Relaxed structures: Pnma GeS(100) on Fd-3m C(111)

2 cells of GeS(100) on 6 of C(111), with [001] along [1-21]; the film is strained by +4.8% and −1.1% in the plane and −0.7% along its normal. The learned potential PET-MAD placed the film on the substrate, for up to three pairs of terminations. DFT then relaxed up to 6 Å on each side of the interface, with the rest of the substrate held and the rest of the film rigid, and the same atoms of each slab alone.

The interface (84 C, 20 Ge, 6 H and 20 S atoms), relaxed in r2SCAN+rVV10:
130
Lattice="0 4.3586 0 -7.5494 0 0 0 0 53.76" pbc="T T F"
H -6.289 0.726 7.192
H -3.773 0.726 7.192
H -1.257 0.726 7.192
H -7.548 2.905 7.192
H -5.031 2.905 7.192
H -2.515 2.905 7.192
C -6.291 0.726 8.292
C -3.774 0.726 8.292
C -1.258 0.726 8.292
C -5.032 2.905 8.292
C -2.516 2.905 8.292
C 0 2.905 8.292
C -5.032 1.452 8.776
C -2.516 1.452 8.776
C 0.001 1.452 8.776
C -6.29 3.631 8.776
C -3.774 3.631 8.776
C -1.258 3.631 8.776
C -5.033 1.452 10.318
C -2.516 1.452 10.318
C 0 1.452 10.318
C -6.291 3.632 10.318
C -3.775 3.632 10.318
C -1.258 3.632 10.318
C -5.033 0 10.83
C -2.516 0 10.83
C 0 0 10.83
C -6.291 2.179 10.83
C -3.774 2.179 10.83
C -1.258 2.179 10.83
C -5.033 0 12.368
C -2.517 0 12.368
C 0 0 12.368
C -6.291 2.179 12.368
C -3.775 2.179 12.368
C -1.258 2.179 12.368
C -6.291 0.726 12.882
C -3.775 0.726 12.882
C -1.258 0.726 12.882
C -5.033 2.906 12.882
C -2.517 2.906 12.882
C 0 2.906 12.882
C -6.291 0.726 14.422
C -3.775 0.726 14.422
C -1.258 0.726 14.422
C -5.033 2.906 14.422
C -2.517 2.906 14.422
C 0 2.906 14.422
C -5.033 1.453 14.936
C -2.517 1.453 14.936
C 0 1.453 14.936
C -6.291 3.632 14.936
C -3.775 3.632 14.936
C -1.258 3.632 14.936
C -5.033 1.453 16.477
C -2.517 1.453 16.477
C 0 1.453 16.477
C -6.291 3.632 16.477
C -3.775 3.632 16.477
C -1.258 3.632 16.477
C -5.033 0 16.991
C -2.517 0 16.991
C 0 0 16.991
C -6.291 2.179 16.991
C -3.775 2.179 16.991
C -1.258 2.179 16.991
C -1.259 2.186 18.522
C -7.544 4.356 18.521
C -5.031 4.355 18.547
C -2.523 4.354 18.523
C -6.291 2.177 18.555
C -3.776 2.179 18.558
C -1.258 0.73 18.968
C -7.547 2.908 19.05
C -2.519 2.907 19.05
C -6.291 0.715 19.057
C -3.775 0.718 19.056
C -5.035 2.912 19.083
C -1.258 0.738 20.459
C -6.311 0.726 20.636
C -3.754 0.726 20.635
C -2.494 2.906 20.639
C -0.024 2.907 20.641
C -5.036 2.896 20.692
C -2.474 1.443 21.04
C -0.041 1.443 21.042
C -1.26 3.681 21.041
C -5.032 1.43 21.123
C -6.325 3.629 21.156
C -3.745 3.627 21.152
Ge -1.262 0.596 22.627
Ge -5.033 1.235 23.148
S -3.553 3.644 23.056
S -6.518 3.654 23.055
S -1.342 1.607 25.611
S -5.106 1.49 25.883
Ge -7.012 2.874 26.374
Ge -3.209 2.887 26.375
Ge -5.094 0.069 28.493
Ge -1.32 0.069 28.493
S -6.981 1.636 28.781
S -3.206 1.636 28.781
S -5.092 3.813 30.836
S -1.318 3.813 30.836
Ge -6.98 2.246 31.125
Ge -3.206 2.246 31.125
Ge -5.086 1.116 33.707
Ge -1.311 1.116 33.707
S -6.973 3.907 33.999
S -3.198 3.907 33.999
S -5.089 1.726 36.05
S -1.315 1.726 36.05
Ge -6.977 3.294 36.344
Ge -3.202 3.294 36.344
Ge -5.094 0.069 38.937
Ge -1.32 0.069 38.937
S -6.981 1.636 39.226
S -3.206 1.636 39.226
S -5.092 3.813 41.28
S -1.318 3.813 41.28
Ge -6.98 2.246 41.57
Ge -3.206 2.246 41.57
Ge -5.089 1.239 44.254
Ge -1.314 1.239 44.254
S -6.977 4.022 44.538
S -3.202 4.022 44.538
S -5.089 1.849 46.572
S -1.314 1.849 46.572
Ge -6.98 3.436 46.855
Ge -3.205 3.436 46.855

The strained slab of Pnma GeS(100) alone (20 Ge and 20 S atoms), relaxed in r2SCAN+rVV10:
40
Lattice="0 4.3586 0 -7.5494 0 0 0 0 38.4" pbc="T T F"
Ge -5.075 1.015 7.401
Ge -1.3 1.014 7.404
S -6.961 3.793 7.671
S -3.188 3.794 7.673
S -5.075 1.602 9.718
S -1.301 1.602 9.72
Ge -6.962 3.184 9.997
Ge -3.187 3.185 9.998
Ge -5.07 4.205 12.664
Ge -1.295 4.205 12.664
S -6.957 1.414 12.952
S -3.182 1.414 12.952
S -5.068 3.591 15.006
S -1.293 3.591 15.006
Ge -6.956 2.024 15.296
Ge -3.181 2.024 15.296
Ge -5.062 0.893 17.877
Ge -1.287 0.893 17.877
S -6.949 3.685 18.17
S -3.174 3.685 18.17
S -5.065 1.504 20.221
S -1.29 1.504 20.221
Ge -6.952 3.072 20.514
Ge -3.178 3.072 20.514
Ge -5.07 4.205 23.108
Ge -1.295 4.205 23.108
S -6.957 1.414 23.397
S -3.182 1.414 23.397
S -5.068 3.591 25.451
S -1.293 3.591 25.451
Ge -6.956 2.024 25.74
Ge -3.181 2.024 25.74
Ge -5.065 1.017 28.424
Ge -1.29 1.017 28.424
S -6.952 3.8 28.709
S -3.178 3.8 28.709
S -5.065 1.627 30.742
S -1.29 1.627 30.742
Ge -6.955 3.214 31.026
Ge -3.181 3.214 31.026
